Relaxed surfaces of AgCeP4O12 (P21/c)

Miller indices refer to the conventional cell with roughly a = 7.4 Å, b = 13.4 Å, c = 12.5 Å, beta = 125.7°. A slab's termination, or an adsorbate's site, needn't be the most stable one. Unless it was free, the lattice is the bulk crystal's, which may come from another functional.

A (011) slab with H added as an adsorbate (Ag4Ce4HO48P16, net moment 5 μB), relaxed in r2SCAN+U with the first 20 atoms held:
73
Lattice="7.2952 0 0 0.1177 16.5962 0 0 0 25.2197" pbc="T T F"
O 5.261 16.292 6.375
O 1.776 7.517 6.76
O 4.809 8.328 7.079
O 3.162 15.829 7.696
P 4.757 16.093 7.714
O 0.749 16.556 7.771
P 1.708 7.45 8.204
O 5.304 14.68 8.317
P 4.577 8.107 8.493
P 1.907 16.141 8.594
O 1.607 5.87 8.666
O 4.817 0.612 8.769
O 5.235 6.689 8.946
O 3.066 7.883 8.976
O 0.653 8.226 8.983
Ag 7.102 1.56 9.162
O 1.673 14.655 9.174
O 5.61 12.385 9.296
O 5.072 9.184 9.475
Ce 7.144 10.294 9.583
O 1.57 3.52 9.527
O 6.775 4.842 9.48
P 5.416 13.827 9.612
O 2.168 0.433 9.763
P 1.052 4.918 9.763
O 1.071 12.393 9.926
Ce 3.639 2.289 10.083
O 4.409 4.576 10.058
P 5.486 5.62 10.061
P 0.971 13.84 10.29
O 6.762 14.366 10.319
Ag 3.75 10.85 10.419
O 4.298 14.139 10.565
O 1.291 5.477 11.135
O 5.798 1.879 11.183
O 5.836 6.304 11.347
O 1.496 10.048 11.446
O 1.512 14.219 11.65
O 5.992 10.778 11.7
O 3.001 2.28 12.348
O 0.566 1.913 12.55
P 6.349 2.402 12.478
O 6.253 3.868 12.699
P 1.779 10.765 12.734
O 2.937 11.722 12.708
Ce 3.641 14.141 12.771
P 6.237 11.46 13.007
O 4.992 16.025 12.97
Ce 0.127 5.892 13.07
O 0.517 11.619 13.234
O 5.669 12.823 13.238
P 1.867 2.52 13.302
Ag 0.244 14.806 13.5
O 2.081 7.272 13.567
O 4.139 8.721 13.613
O 5.646 1.724 13.716
O 1.613 3.927 13.739
O 6.617 8.19 13.706
O 1.911 9.77 13.948
Ag 4.129 5.257 14.001
O 2.463 15.696 14.113
P 5.329 0.222 14.18
O 5.768 10.528 14.209
P 2.693 8.406 14.309
P 5.528 8.947 14.348
O 1.978 1.597 14.567
O 6.601 16.246 14.91
P 2.539 0.195 15.168
O 4.133 0.501 15.162
O 2.865 8.361 15.776
O 5.324 8.73 15.846
H 4.32 8.57 16.056
O 2.06 0.004 16.518

A (011) slab with H added as an adsorbate (Ag4Ce4HO48P16, net moment 5 μB), relaxed in r2SCAN+U with the first 20 atoms held:
73
Lattice="7.2952 0 0 0.1177 16.5962 0 0 0 25.2197" pbc="T T F"
O 5.261 16.292 6.375
O 1.776 7.517 6.76
O 4.809 8.328 7.079
O 3.162 15.829 7.696
P 4.757 16.093 7.714
O 0.749 16.556 7.771
P 1.708 7.45 8.204
O 5.304 14.68 8.317
P 4.577 8.107 8.493
P 1.907 16.141 8.594
O 1.607 5.87 8.666
O 4.817 0.612 8.769
O 5.235 6.689 8.946
O 3.066 7.883 8.976
O 0.653 8.226 8.983
Ag 7.102 1.56 9.162
O 1.673 14.655 9.174
O 5.61 12.385 9.296
O 5.072 9.184 9.475
Ce 7.144 10.294 9.583
O 1.57 3.528 9.547
O 6.774 4.844 9.483
P 5.419 13.828 9.612
O 2.167 0.433 9.763
P 1.051 4.927 9.772
O 1.074 12.391 9.928
O 4.405 4.572 10.048
Ce 3.639 2.287 10.083
P 5.48 5.616 10.057
P 0.974 13.839 10.292
O 6.765 14.365 10.319
Ag 3.769 10.85 10.424
O 4.3 14.142 10.564
O 1.28 5.5 11.139
O 5.8 1.874 11.185
O 5.816 6.301 11.348
O 1.509 10.041 11.449
O 6.009 10.774 11.696
O 1.516 14.216 11.651
O 2.996 2.286 12.344
P 6.348 2.399 12.482
O 0.564 1.908 12.568
O 6.253 3.867 12.695
P 1.788 10.773 12.726
O 2.945 11.728 12.704
Ce 3.654 14.141 12.771
P 6.239 11.445 13.013
O 5.009 16.018 12.977
Ce 0.091 5.905 13.07
O 0.528 11.605 13.241
O 5.683 12.819 13.227
P 1.868 2.524 13.306
Ag 0.243 14.789 13.511
O 2.09 7.265 13.564
O 4.177 8.699 13.607
O 5.634 1.728 13.717
O 1.612 3.932 13.74
O 6.64 8.192 13.708
O 1.953 9.768 13.945
Ag 4.115 5.178 14.002
O 2.466 15.704 14.098
P 5.34 0.222 14.186
P 2.746 8.41 14.225
O 5.773 10.528 14.209
P 5.575 8.932 14.429
O 1.999 1.605 14.572
O 6.623 16.263 14.911
P 2.544 0.192 15.163
O 4.142 0.485 15.169
O 2.87 8.335 15.744
O 5.309 8.728 15.869
H 3.862 8.494 16.029
O 2.176 16.59 16.51
